Relaxed structures from a DFT study of these cases:
- the reaction Hf(NEtMe)4 → C12H31HfN4* + H* (by C-H scission; Hf(NEtMe)4 = tetrakis(ethylmethylamido)hafnium) on bare Mo(110)
- the reaction Hf(NEtMe)4 → Hf(NEtMe)3* + NEtMe* (Hf(NEtMe)4 = tetrakis(ethylmethylamido)hafnium) on bare Mo(110)
- tetrakis(ethylmethylamido)hafnium adsorbed on bare Mo(110)

They can include metastable forms and reference structures, such as a clean host or a free molecule. Learned potentials proposed many of the starting structures, and made any amorphous part.

A slab (C12H32HfMo64N4), relaxed in r2SCAN+rVV10 with the first 32 atoms held:
113
Lattice="10.8912 0 0 -3.6304 10.2683 0 0 0 30" pbc="T T F"
Mo 0.908 1.284 6
Mo 3.63 1.284 6
Mo 6.353 1.284 6
Mo 9.076 1.284 6
Mo 0 3.851 6
Mo 2.723 3.851 6
Mo 5.446 3.851 6
Mo 8.168 3.851 6
Mo -0.908 6.418 6
Mo 1.815 6.418 6
Mo 4.538 6.418 6
Mo 7.261 6.418 6
Mo -1.815 8.985 6
Mo 0.908 8.985 6
Mo 3.63 8.985 6
Mo 6.353 8.985 6
Mo 0 0 8.223
Mo 2.723 0 8.223
Mo 5.446 0 8.223
Mo 8.168 0 8.223
Mo -0.908 2.567 8.223
Mo 1.815 2.567 8.223
Mo 4.538 2.567 8.223
Mo 7.261 2.567 8.223
Mo -1.815 5.134 8.223
Mo 0.908 5.134 8.223
Mo 3.63 5.134 8.223
Mo 6.353 5.134 8.223
Mo -2.723 7.701 8.223
Mo 0 7.701 8.223
Mo 2.723 7.701 8.223
Mo 5.446 7.701 8.223
Mo 0.91 1.286 10.448
Mo 8.173 3.85 10.441
Mo -0.91 6.419 10.443
Mo 4.538 6.414 10.448
Mo 0.909 8.981 10.439
Mo 3.626 8.987 10.45
Mo 3.613 1.295 10.461
Mo 6.335 1.296 10.462
Mo 9.071 1.289 10.454
Mo 0.023 3.838 10.466
Mo 2.752 3.834 10.46
Mo 5.434 3.864 10.469
Mo 1.831 6.4 10.462
Mo 7.261 6.418 10.454
Mo -1.816 8.981 10.453
Mo 6.355 8.984 10.456
Mo 0.922 5.126 12.543
Mo -0.931 10.237 12.547
Mo 7.291 2.557 12.586
Mo 9.972 2.571 12.57
Mo -1.809 5.158 12.565
Mo 6.374 5.162 12.562
Mo -2.71 7.691 12.589
Mo -0.02 7.69 12.568
Mo 2.712 7.715 12.555
Mo 5.445 7.725 12.572
Mo 1.825 10.229 12.575
Mo 4.554 10.252 12.581
Mo 7.245 10.262 12.574
Mo 4.518 2.562 12.723
Mo 1.822 2.535 12.772
Mo 3.663 5.158 12.764
H 7.158 1.966 14.644
H 5.798 0.146 14.747
N 5.072 2.144 14.933
H 6.54 3.633 14.939
H 4.027 0.296 15.038
H 0.167 4.211 15.004
H 6.397 5.644 14.999
N 1.417 2.523 15.067
H -0.684 2.683 15.089
N 3.476 5.608 15.138
H 1.344 5.701 15.096
H 2.131 7.267 15.075
H 4.619 7.382 15.074
H 0.386 0.679 15.235
C 6.434 2.594 15.248
H 2.137 0.526 15.265
C 4.995 0.729 15.282
Hf 3.359 3.469 15.296
C 0.196 3.234 15.493
C 2.203 6.246 15.496
C 1.311 1.154 15.602
C 4.523 6.484 15.714
C 5.876 5.863 15.942
H 5.207 0.533 16.34
H 5.804 4.952 16.54
H 6.518 6.574 16.469
H 2.085 6.337 16.587
H 1.285 1.139 16.697
C 6.908 2.442 16.691
H 4.155 6.859 16.68
H 7.841 2.997 16.812
H 7.108 1.403 16.958
C 0.007 3.418 16.996
H -0.828 4.102 17.167
H 3.405 1.309 17.303
H 6.167 2.849 17.381
N 3.516 3.415 17.385
H 0.903 3.85 17.446
H -0.218 2.483 17.51
H 3.344 5.431 17.858
C 3.49 2.116 18.033
C 3.45 4.477 18.374
H 4.394 1.908 18.622
H 2.628 2.024 18.715
H 5.575 4.73 18.767
H 2.54 4.354 18.989
C 4.647 4.572 19.32
H 4.761 3.674 19.928
H 4.515 5.415 20.003

A slab (C12H32HfMo64N4), relaxed in r2SCAN+rVV10 with the first 32 atoms held:
113
Lattice="10.8912 0 0 -3.6304 10.2683 0 0 0 30" pbc="T T F"
Mo 0.908 1.284 6
Mo 3.63 1.284 6
Mo 6.353 1.284 6
Mo 9.076 1.284 6
Mo 0 3.851 6
Mo 2.723 3.851 6
Mo 5.446 3.851 6
Mo 8.168 3.851 6
Mo -0.908 6.418 6
Mo 1.815 6.418 6
Mo 4.538 6.418 6
Mo 7.261 6.418 6
Mo -1.815 8.985 6
Mo 0.908 8.985 6
Mo 3.63 8.985 6
Mo 6.353 8.985 6
Mo 0 0 8.223
Mo 2.723 0 8.223
Mo 5.446 0 8.223
Mo 8.168 0 8.223
Mo -0.908 2.567 8.223
Mo 1.815 2.567 8.223
Mo 4.538 2.567 8.223
Mo 7.261 2.567 8.223
Mo -1.815 5.134 8.223
Mo 0.908 5.134 8.223
Mo 3.63 5.134 8.223
Mo 6.353 5.134 8.223
Mo -2.723 7.701 8.223
Mo 0 7.701 8.223
Mo 2.723 7.701 8.223
Mo 5.446 7.701 8.223
Mo 3.624 1.288 10.446
Mo 5.445 3.851 10.443
Mo 1.792 6.434 10.449
Mo 7.253 6.422 10.445
Mo 0.915 1.28 10.453
Mo 6.349 1.287 10.451
Mo 9.073 1.286 10.456
Mo 0.003 3.851 10.452
Mo 2.706 3.866 10.465
Mo 8.164 3.853 10.451
Mo -0.893 6.406 10.46
Mo 4.517 6.428 10.464
Mo -1.796 8.973 10.464
Mo 0.925 8.974 10.464
Mo 3.631 8.98 10.451
Mo 6.36 8.982 10.451
Mo 5.459 0.035 12.544
Mo 9.044 5.113 12.546
Mo 2.704 0.031 12.587
Mo 8.188 0.01 12.559
Mo 10.881 0.006 12.583
Mo 9.979 2.546 12.562
Mo 1.838 2.554 12.586
Mo 4.559 2.585 12.568
Mo 7.243 2.581 12.585
Mo 6.346 5.114 12.573
Mo 3.611 5.155 12.558
Mo 5.469 7.699 12.581
Mo 8.132 7.705 12.582
Mo 0.869 5.12 12.748
Mo 0.009 7.687 12.723
Mo 2.734 7.718 12.755
H -2.605 8.114 14.806
H 0.396 9.958 14.845
H 1.721 2.73 14.897
H 5.271 7.69 14.876
H -1.376 9.956 14.878
N 0.89 4.672 15.031
H 4.498 5.317 15.009
N -0.481 8.051 14.953
H 2.196 9.794 15.041
H -0.546 3.115 15.129
H 2.886 4.045 15.087
H -1.24 4.735 15.12
H -1.918 6.487 15.116
N 3.151 7.884 15.078
H 3.953 9.855 15.122
Hf 1.289 6.801 15.268
C -1.798 7.544 15.341
C -0.465 9.479 15.322
C 1.916 3.696 15.434
C -0.401 4.147 15.498
C 3.068 9.298 15.473
C 4.453 7.408 15.585
C 4.548 5.94 15.913
H 5.516 5.726 16.374
H -2.021 7.702 16.403
H 4.699 7.983 16.489
H -0.47 4.113 16.591
H 3.762 5.635 16.61
H 3.017 9.416 16.566
C -0.443 9.808 16.81
H 3.304 0.617 16.931
C 1.983 3.373 16.924
H 2.931 2.876 17.139
H 1.177 2.712 17.248
H -0.657 6.188 17.264
H 0.397 9.308 17.296
H -1.364 9.516 17.318
N 1.335 6.88 17.36
H 1.94 4.293 17.51
H 3.133 7.816 17.811
C 0.104 6.455 18.002
C 2.272 7.402 18.337
H 0.231 5.572 18.645
H -0.323 7.257 18.626
H 3.312 5.57 18.882
H 1.807 8.243 18.885
C 2.783 6.394 19.366
H 1.974 5.972 19.965
H 3.477 6.883 20.052

A slab (C12H32HfMo64N4), relaxed in r2SCAN+rVV10 with the first 32 atoms held:
113
Lattice="10.8912 0 0 -3.6304 10.2683 0 0 0 30" pbc="T T F"
Mo 0.908 1.284 6
Mo 3.63 1.284 6
Mo 6.353 1.284 6
Mo 9.076 1.284 6
Mo 0 3.851 6
Mo 2.723 3.851 6
Mo 5.446 3.851 6
Mo 8.168 3.851 6
Mo -0.908 6.418 6
Mo 1.815 6.418 6
Mo 4.538 6.418 6
Mo 7.261 6.418 6
Mo -1.815 8.985 6
Mo 0.908 8.985 6
Mo 3.63 8.985 6
Mo 6.353 8.985 6
Mo 0 0 8.223
Mo 2.723 0 8.223
Mo 5.446 0 8.223
Mo 8.168 0 8.223
Mo -0.908 2.567 8.223
Mo 1.815 2.567 8.223
Mo 4.538 2.567 8.223
Mo 7.261 2.567 8.223
Mo -1.815 5.134 8.223
Mo 0.908 5.134 8.223
Mo 3.63 5.134 8.223
Mo 6.353 5.134 8.223
Mo -2.723 7.701 8.223
Mo 0 7.701 8.223
Mo 2.723 7.701 8.223
Mo 5.446 7.701 8.223
Mo 0.002 3.848 10.45
Mo 2.718 3.854 10.444
Mo 4.539 6.416 10.444
Mo 7.254 6.42 10.45
Mo 6.354 8.986 10.443
Mo 0.928 1.267 10.46
Mo 3.652 1.272 10.466
Mo 6.348 1.286 10.452
Mo 9.083 1.279 10.451
Mo 5.443 3.851 10.452
Mo 8.162 3.852 10.451
Mo -0.904 6.42 10.451
Mo 1.8 6.434 10.469
Mo -1.798 8.974 10.466
Mo 0.889 9.008 10.463
Mo 3.615 8.997 10.467
Mo 9.064 5.099 12.546
Mo 8.192 0.001 12.559
Mo 10.867 0.01 12.583
Mo 1.803 2.59 12.561
Mo 4.558 2.582 12.571
Mo 7.263 2.58 12.564
Mo 9.968 2.579 12.571
Mo 0.925 5.114 12.593
Mo 3.643 5.145 12.564
Mo 6.329 5.141 12.587
Mo 2.713 7.697 12.557
Mo 5.441 7.679 12.576
Mo 8.133 7.687 12.557
Mo 2.765 0.013 12.745
Mo -0.039 7.673 12.724
Mo 5.47 0.003 12.779
H 1.641 2.461 14.698
H 0.118 0.489 14.806
H -2.259 7.434 14.837
H 4.261 2.362 14.892
H 0.393 5.167 14.879
N 2.241 0.422 15.005
H 8.5 0.988 14.992
H -1.704 5.776 14.998
N -0.163 7.213 15.023
H 4.077 8.75 15.109
H -2.832 9.124 15.08
N 2.357 10.032 15.056
H 1.75 6.276 15.205
H 2.547 7.926 15.18
H 6.143 1.835 15.329
Hf 0.313 9.336 15.262
C -2.715 10.172 15.34
C 2.226 1.833 15.427
C 0.7 6.096 15.422
C -1.538 6.803 15.38
C 3.063 8.835 15.528
C 3.557 2.465 15.73
C 6.49 0.93 15.828
H 3.44 3.534 15.917
C 8.001 1.012 15.974
H 1.594 1.926 16.323
H 0.679 0.028 16.408
H 8.263 1.971 16.429
H 0.598 5.844 16.486
H 8.419 0.214 16.591
H 4.025 1.998 16.6
H 3.131 8.8 16.623
H 6.039 0.902 16.832
C -1.913 6.84 16.857
H 7.942 6.512 16.962
H -1.815 7.848 17.261
N 0.156 9.463 17.346
H 1.326 7.704 17.413
H -1.291 6.169 17.452
H 2.394 0.699 17.676
C 0.879 8.44 18.086
C 3.009 0.012 18.258
H 1.696 8.843 18.7
H 4.563 1.45 18.755
H 0.206 7.886 18.762
H -1.323 9.641 18.825
C 3.828 0.822 19.264
H 3.172 1.471 19.849
H 4.363 0.179 19.964

A slab (C12H32HfMo64N4), relaxed in r2SCAN+rVV10 with the first 32 atoms held:
113
Lattice="10.8912 0 0 -3.6304 10.2683 0 0 0 30" pbc="T T F"
Mo 0.908 1.284 6
Mo 3.63 1.284 6
Mo 6.353 1.284 6
Mo 9.076 1.284 6
Mo 0 3.851 6
Mo 2.723 3.851 6
Mo 5.446 3.851 6
Mo 8.168 3.851 6
Mo -0.908 6.418 6
Mo 1.815 6.418 6
Mo 4.538 6.418 6
Mo 7.261 6.418 6
Mo -1.815 8.985 6
Mo 0.908 8.985 6
Mo 3.63 8.985 6
Mo 6.353 8.985 6
Mo 0 0 8.223
Mo 2.723 0 8.223
Mo 5.446 0 8.223
Mo 8.168 0 8.223
Mo -0.908 2.567 8.223
Mo 1.815 2.567 8.223
Mo 4.538 2.567 8.223
Mo 7.261 2.567 8.223
Mo -1.815 5.134 8.223
Mo 0.908 5.134 8.223
Mo 3.63 5.134 8.223
Mo 6.353 5.134 8.223
Mo -2.723 7.701 8.223
Mo 0 7.701 8.223
Mo 2.723 7.701 8.223
Mo 5.446 7.701 8.223
Mo 3.631 1.28 10.445
Mo 6.352 1.284 10.438
Mo -0.002 3.854 10.448
Mo -0.896 6.408 10.45
Mo 0.902 8.989 10.439
Mo 6.357 8.982 10.445
Mo 0.909 1.278 10.455
Mo 9.066 1.293 10.45
Mo 2.721 3.857 10.456
Mo 5.437 3.859 10.467
Mo 8.146 3.865 10.467
Mo 1.837 6.405 10.47
Mo 4.569 6.402 10.465
Mo 7.238 6.429 10.468
Mo -1.817 8.982 10.453
Mo 3.642 8.969 10.452
Mo 8.165 0.017 12.529
Mo 1.794 2.544 12.546
Mo 2.729 7.7 12.538
Mo 0.002 0.007 12.575
Mo 4.519 2.538 12.555
Mo 7.264 2.532 12.619
Mo -0.89 2.569 12.574
Mo -1.768 5.13 12.562
Mo 0.889 5.159 12.628
Mo -2.719 7.73 12.56
Mo 0.005 7.724 12.563
Mo -0.893 10.255 12.594
Mo 1.788 10.256 12.556
Mo 3.674 5.093 12.728
Mo 6.385 5.186 12.769
Mo 5.438 7.737 12.755
H 6.156 2.773 14.568
H 1.558 6.106 14.649
H 7.789 2.046 14.834
H 3.271 9.367 14.828
H 3.371 2.821 14.908
H 1.248 4.343 14.854
N 7.007 5.16 15.014
H -1.938 6.051 14.952
N 3.251 4.955 15.066
H 7.621 7.208 15.062
N 5.034 8.226 15.089
H 3 7.689 15.211
H 5.641 10.251 15.237
C 6.981 2.64 15.306
C 1.82 5.213 15.255
Hf 5.046 6.099 15.299
H 6.957 9.087 15.268
C 7.955 6.218 15.402
C 3.644 8.551 15.482
C 3.61 3.642 15.614
C 5.935 9.257 15.612
H 8.593 3.969 15.685
H 4.688 3.58 15.815
C 7.496 3.979 15.777
H 6.559 2.005 16.087
H 8.105 6.248 16.489
H 3.1 3.433 16.559
H 0.26 5.753 16.609
C 1.318 5.486 16.668
H 5.932 9.298 16.706
H 7.261 4.142 16.837
C 3.381 8.919 16.937
H 1.856 6.322 17.122
H 2.303 9.03 17.071
H 3.845 9.87 17.202
H 1.403 4.618 17.323
N 5.175 6.033 17.4
H 6.682 7.514 17.444
H 3.741 8.146 17.618
H 3.505 4.88 17.881
H 5.42 3.324 18.14
C 6.136 6.853 18.116
C 4.418 5.237 18.353
H 6.888 6.261 18.659
C 5.167 4.035 18.93
H 5.637 7.492 18.864
H 4.092 5.883 19.187
H 6.092 4.331 19.427
H 4.548 3.516 19.667

A slab (C12H32HfMo64N4), relaxed in r2SCAN+rVV10 with the first 32 atoms held:
113
Lattice="10.8912 0 0 -3.6304 10.2683 0 0 0 30" pbc="T T F"
Mo 0.908 1.284 6
Mo 3.63 1.284 6
Mo 6.353 1.284 6
Mo 9.076 1.284 6
Mo 0 3.851 6
Mo 2.723 3.851 6
Mo 5.446 3.851 6
Mo 8.168 3.851 6
Mo -0.908 6.418 6
Mo 1.815 6.418 6
Mo 4.538 6.418 6
Mo 7.261 6.418 6
Mo -1.815 8.985 6
Mo 0.908 8.985 6
Mo 3.63 8.985 6
Mo 6.353 8.985 6
Mo 0 0 8.223
Mo 2.723 0 8.223
Mo 5.446 0 8.223
Mo 8.168 0 8.223
Mo -0.908 2.567 8.223
Mo 1.815 2.567 8.223
Mo 4.538 2.567 8.223
Mo 7.261 2.567 8.223
Mo -1.815 5.134 8.223
Mo 0.908 5.134 8.223
Mo 3.63 5.134 8.223
Mo 6.353 5.134 8.223
Mo -2.723 7.701 8.223
Mo 0 7.701 8.223
Mo 2.723 7.701 8.223
Mo 5.446 7.701 8.223
Mo 0.922 1.282 10.439
Mo 8.161 3.863 10.446
Mo 1.802 6.397 10.426
Mo -1.819 8.98 10.446
Mo 0.908 8.979 10.442
Mo 3.661 1.261 10.466
Mo 6.378 1.269 10.463
Mo 9.074 1.288 10.458
Mo 0 3.844 10.453
Mo 2.73 3.849 10.451
Mo 5.444 3.844 10.453
Mo -0.914 6.42 10.452
Mo 4.54 6.419 10.454
Mo 7.226 6.442 10.471
Mo 3.638 8.986 10.471
Mo 6.333 9.007 10.457
Mo -0.861 2.607 12.525
Mo 2.695 7.693 12.533
Mo 4.524 2.54 12.566
Mo 1.821 2.557 12.575
Mo 7.213 2.619 12.602
Mo -1.81 5.14 12.573
Mo 0.911 5.148 12.561
Mo 3.625 5.121 12.583
Mo 6.36 5.14 12.574
Mo -0.021 7.685 12.581
Mo 8.145 7.695 12.566
Mo -3.567 10.233 12.585
Mo -0.924 10.26 12.559
Mo 8.252 0.081 12.707
Mo 5.337 7.679 12.838
Mo 1.799 10.161 12.791
H 8.079 2.886 14.626
H 6.588 1.858 14.794
H -0.708 2.002 14.853
H 4.323 5.233 14.879
H 7.37 9.833 14.884
N 8.433 0.826 15.027
H 6.915 5.331 14.999
H 2.98 6.388 15.004
N 4.901 7.301 15.038
N 1.612 9.899 15.048
H 4.812 1.705 15.127
H -0.12 8.649 15.071
C 7.603 2.02 15.167
H 1.403 7.782 15.216
Hf 3.754 9.249 15.191
C 4 6.188 15.356
H 6.889 7.818 15.44
H 3.482 0.663 15.516
C 9.748 1.24 15.54
C 0.892 8.705 15.52
C 4.563 0.79 15.68
C 10.762 0.159 15.783
C 6.126 7.17 15.873
C 6.702 5.766 15.989
H 0.807 0.605 16.124
H 7.531 2.376 16.205
H 3.958 5.982 16.433
H 9.591 1.785 16.483
H 6.053 5.078 16.533
H 7.663 5.816 16.508
H 6.777 9.723 16.537
H 0.775 8.698 16.61
H 5.905 7.548 16.883
C 4.842 1.021 17.158
H 5.886 1.275 17.329
H 2.641 7.479 17.291
N 3.857 9.209 17.284
H 4.223 1.851 17.511
H 8.357 0.783 17.693
H 4.609 0.148 17.77
C 3.208 8.111 17.978
C 4.356 10.181 18.239
H 3.913 7.45 18.504
H 6.306 9.282 18.609
H 2.493 8.484 18.73
H 7.154 0.275 18.869
C 5.457 9.674 19.172
H 9.446 0.22 19.806
H 5.095 8.882 19.829

A slab (C12H32HfMo64N4), relaxed in r2SCAN+rVV10 with the first 32 atoms held:
113
Lattice="10.8912 0 0 -3.6304 10.2683 0 0 0 30" pbc="T T F"
Mo 0.908 1.284 6
Mo 3.63 1.284 6
Mo 6.353 1.284 6
Mo 9.076 1.284 6
Mo 0 3.851 6
Mo 2.723 3.851 6
Mo 5.446 3.851 6
Mo 8.168 3.851 6
Mo -0.908 6.418 6
Mo 1.815 6.418 6
Mo 4.538 6.418 6
Mo 7.261 6.418 6
Mo -1.815 8.985 6
Mo 0.908 8.985 6
Mo 3.63 8.985 6
Mo 6.353 8.985 6
Mo 0 0 8.223
Mo 2.723 0 8.223
Mo 5.446 0 8.223
Mo 8.168 0 8.223
Mo -0.908 2.567 8.223
Mo 1.815 2.567 8.223
Mo 4.538 2.567 8.223
Mo 7.261 2.567 8.223
Mo -1.815 5.134 8.223
Mo 0.908 5.134 8.223
Mo 3.63 5.134 8.223
Mo 6.353 5.134 8.223
Mo -2.723 7.701 8.223
Mo 0 7.701 8.223
Mo 2.723 7.701 8.223
Mo 5.446 7.701 8.223
Mo 3.622 1.29 10.44
Mo 2.727 3.853 10.448
Mo -0.912 6.417 10.449
Mo -1.815 8.985 10.442
Mo 0.905 8.988 10.442
Mo 0.888 1.294 10.463
Mo 6.365 1.276 10.452
Mo 9.058 1.303 10.455
Mo 0.003 3.847 10.459
Mo 5.468 3.841 10.466
Mo 8.189 3.834 10.465
Mo 1.803 6.416 10.456
Mo 4.542 6.418 10.461
Mo 7.238 6.429 10.464
Mo 3.645 8.962 10.453
Mo 6.342 8.982 10.465
Mo 5.407 0.009 12.542
Mo -1.802 5.154 12.549
Mo -2.689 7.715 12.549
Mo 0.012 0.049 12.557
Mo 1.843 2.583 12.582
Mo 4.503 2.577 12.561
Mo 0.909 5.14 12.565
Mo 3.629 5.14 12.571
Mo 6.322 5.155 12.57
Mo -0.027 7.716 12.582
Mo 2.704 7.685 12.561
Mo -0.92 10.256 12.561
Mo 7.254 2.498 12.742
Mo 5.453 7.779 12.746
Mo 4.52 10.23 12.655
Mo 9.977 2.575 12.785
H 6.282 7.382 14.544
H 2.695 8.7 14.623
H 4.661 2.608 14.837
N 4.809 9.016 14.755
H 5.448 0.149 14.859
H 2.139 3.064 14.937
H 7.681 4.584 14.924
N 6.786 2.652 15.01
H 5.912 4.578 15.008
H -3.173 9.33 15.005
Hf 8.519 1.273 15.145
N -0.637 2.602 15.107
H 0.674 0.977 15.233
H 3.618 7.3 15.23
C 3.554 8.394 15.248
H -1.513 4.531 15.253
H 0.228 4.528 15.328
C 5.904 8.184 15.293
C 6.833 4.075 15.375
C 5.461 2.216 15.514
C -0.665 3.971 15.637
C 5.265 0.747 15.76
C 0.482 1.894 15.788
C 7.156 8.846 15.813
C 1.797 2.648 15.9
H 4.233 0.543 16.052
H 5.493 7.539 16.077
H 2.567 1.957 16.245
H 7.82 8.079 16.223
H 3.303 8.709 16.267
H 5.937 0.387 16.542
H 5.264 2.745 16.459
H 6.856 4.229 16.467
H 1.75 3.483 16.6
H 6.932 9.575 16.593
H -0.705 3.985 16.737
H 0.161 1.619 16.806
N 8.426 0.814 17.186
H 8.444 2.903 17.245
H 4.99 9.023 17.535
C 8.412 2.059 17.947
C 4.781 9.944 18.074
H 6.272 2.126 18.309
H 9.332 2.145 18.554
H 3.815 9.807 18.584
C 7.205 2.257 18.862
H 5.544 10.043 18.864
H 7.214 3.264 19.286
H 7.208 1.55 19.692

A slab (C12H32HfMo64N4), relaxed in r2SCAN+rVV10 with the first 32 atoms held:
113
Lattice="10.8912 0 0 -3.6304 10.2683 0 0 0 30" pbc="T T F"
Mo 0.908 1.284 6
Mo 3.63 1.284 6
Mo 6.353 1.284 6
Mo 9.076 1.284 6
Mo 0 3.851 6
Mo 2.723 3.851 6
Mo 5.446 3.851 6
Mo 8.168 3.851 6
Mo -0.908 6.418 6
Mo 1.815 6.418 6
Mo 4.538 6.418 6
Mo 7.261 6.418 6
Mo -1.815 8.985 6
Mo 0.908 8.985 6
Mo 3.63 8.985 6
Mo 6.353 8.985 6
Mo 0 0 8.223
Mo 2.723 0 8.223
Mo 5.446 0 8.223
Mo 8.168 0 8.223
Mo -0.908 2.567 8.223
Mo 1.815 2.567 8.223
Mo 4.538 2.567 8.223
Mo 7.261 2.567 8.223
Mo -1.815 5.134 8.223
Mo 0.908 5.134 8.223
Mo 3.63 5.134 8.223
Mo 6.353 5.134 8.223
Mo -2.723 7.701 8.223
Mo 0 7.701 8.223
Mo 2.723 7.701 8.223
Mo 5.446 7.701 8.223
Mo 0.897 1.275 10.447
Mo 9.071 1.285 10.444
Mo 2.723 3.836 10.419
Mo 8.177 3.849 10.446
Mo 0 3.854 10.449
Mo -0.912 6.416 10.448
Mo 4.52 6.442 10.44
Mo 3.643 1.271 10.466
Mo 6.339 1.285 10.475
Mo 5.447 3.855 10.452
Mo 1.818 6.42 10.457
Mo 7.242 6.428 10.451
Mo -1.808 8.981 10.456
Mo 0.935 8.965 10.477
Mo 3.633 8.978 10.469
Mo 6.356 8.983 10.45
Mo 8.172 0.012 12.579
Mo 10.882 0.021 12.553
Mo 1.808 2.582 12.563
Mo 7.308 2.577 12.569
Mo 9.983 2.563 12.594
Mo 0.927 5.116 12.572
Mo 3.633 5.089 12.576
Mo 6.306 5.124 12.561
Mo 9.067 5.119 12.555
Mo -0.029 7.708 12.587
Mo 8.181 7.661 12.573
Mo -0.93 10.256 12.566
Mo 5.508 0.08 12.72
Mo 4.466 2.53 12.667
Mo 5.445 7.719 12.707
Mo 2.687 7.698 12.762
N 5 1.403 14.473
H 6.666 2.729 14.636
H 0.841 5.864 14.771
H 7.988 7.488 14.828
H 3.256 0.238 14.865
H 0.177 7.543 14.883
N 2.3 7.389 15.037
N 5.858 7.672 15.023
H 7.114 5.953 15.093
Hf 4.162 6.309 15.063
H 5.116 9.631 15.109
C 0.971 6.845 15.249
H 6.854 9.513 15.211
C 3.856 1.042 15.324
C 5.937 2.202 15.29
C 7.122 7.016 15.36
H 3.194 1.895 15.506
H 1.856 9.379 15.546
C 5.92 9.044 15.567
H 5.373 3.031 15.744
H 2.228 4.551 15.713
H 3.506 8.913 15.776
H 7.415 0.752 15.889
C 2.484 8.561 15.917
H 4.183 0.644 16.296
H 0.737 6.678 16.308
C 6.753 1.484 16.35
H 7.369 7.104 16.423
C 2.697 4.462 16.702
N 4.008 5.099 16.733
H 7.374 2.216 16.873
H 2.777 3.383 16.895
H 6.127 0.986 17.093
C 5.849 9.16 17.086
H 6.721 4.914 17.227
C 2.233 8.318 17.405
H 5.788 10.214 17.365
H 2.014 4.881 17.456
H 4.97 8.65 17.488
H 1.171 8.246 17.644
H 6.732 8.744 17.573
H 2.725 7.4 17.743
C 4.696 4.709 17.944
H 4.739 3.607 18
H 6.087 6.356 18.04
H 2.64 9.15 17.984
C 6.099 5.264 18.054
H 4.106 5.023 18.823
H 6.566 4.944 18.987

A slab (C12H32HfMo64N4), relaxed in r2SCAN+rVV10 with the first 32 atoms held:
113
Lattice="10.8912 0 0 -3.6304 10.2683 0 0 0 30" pbc="T T F"
Mo 0.908 1.284 6
Mo 3.63 1.284 6
Mo 6.353 1.284 6
Mo 9.076 1.284 6
Mo 0 3.851 6
Mo 2.723 3.851 6
Mo 5.446 3.851 6
Mo 8.168 3.851 6
Mo -0.908 6.418 6
Mo 1.815 6.418 6
Mo 4.538 6.418 6
Mo 7.261 6.418 6
Mo -1.815 8.985 6
Mo 0.908 8.985 6
Mo 3.63 8.985 6
Mo 6.353 8.985 6
Mo 0 0 8.223
Mo 2.723 0 8.223
Mo 5.446 0 8.223
Mo 8.168 0 8.223
Mo -0.908 2.567 8.223
Mo 1.815 2.567 8.223
Mo 4.538 2.567 8.223
Mo 7.261 2.567 8.223
Mo -1.815 5.134 8.223
Mo 0.908 5.134 8.223
Mo 3.63 5.134 8.223
Mo 6.353 5.134 8.223
Mo -2.723 7.701 8.223
Mo 0 7.701 8.223
Mo 2.723 7.701 8.223
Mo 5.446 7.701 8.223
Mo 2.742 3.845 10.444
Mo -0.907 6.42 10.441
Mo 7.261 6.422 10.445
Mo 0.906 8.988 10.448
Mo 3.627 8.979 10.441
Mo 0.916 1.285 10.452
Mo 3.604 1.292 10.452
Mo 6.339 1.285 10.454
Mo 9.071 1.283 10.451
Mo 0.026 3.837 10.459
Mo 5.438 3.863 10.473
Mo 8.164 3.854 10.453
Mo 1.823 6.407 10.457
Mo 4.554 6.418 10.455
Mo -1.811 8.977 10.454
Mo 6.36 8.98 10.459
Mo 0.903 5.118 12.546
Mo 8.176 0.012 12.6
Mo 7.294 2.627 12.647
Mo 9.98 2.559 12.593
Mo 6.35 5.077 12.644
Mo -1.801 5.16 12.556
Mo -0.01 7.707 12.581
Mo 2.717 7.733 12.554
Mo 5.469 7.706 12.563
Mo 8.173 7.674 12.596
Mo -3.615 10.245 12.552
Mo -0.906 10.225 12.576
Mo 1.842 10.258 12.577
Mo 4.502 2.56 12.651
Mo 3.603 5.212 12.718
Mo 1.832 2.547 12.757
H 8.55 1.62 13.711
C 6.428 3.438 14.602
H 6.037 4.504 14.615
N 5.217 2.59 14.778
H 6.285 0.754 14.864
H 5.296 6.512 14.893
H 2.551 0.484 15.036
N 3.363 5.692 15.043
H 0.781 0.407 15.124
H -0.529 2.326 15.125
N 1.574 2.376 15.056
H 1.257 5.59 15.081
H 0.172 3.931 15.2
H 1.859 7.223 15.197
Hf 3.378 3.569 15.254
H 4.602 0.686 15.424
C 5.5 1.308 15.421
C 1.664 0.97 15.469
C 2.064 6.191 15.519
H 3.834 8.453 15.481
C 0.298 2.914 15.575
H 8.145 4.187 15.639
C 4.522 6.405 15.668
C 7.389 3.413 15.791
H 7.909 2.459 15.886
C 4.243 7.782 16.245
H 4.975 5.769 16.442
H 5.852 1.425 16.451
H 1.722 0.849 16.557
H 1.96 6.144 16.61
H 5.191 8.21 16.578
H 6.861 3.619 16.733
C 0.133 2.906 17.092
H 3.561 7.762 17.096
H 3.575 1.494 17.257
H -0.791 3.428 17.349
N 3.568 3.607 17.338
H 0.064 1.897 17.5
H 0.968 3.421 17.572
H 3.342 5.612 17.861
C 3.631 2.306 17.984
C 3.559 4.658 18.341
H 4.562 2.153 18.545
H 5.701 4.992 18.46
H 2.794 2.165 18.689
H 2.735 4.479 19.054
C 4.859 4.809 19.132
H 5.087 3.921 19.723
H 4.783 5.652 19.822
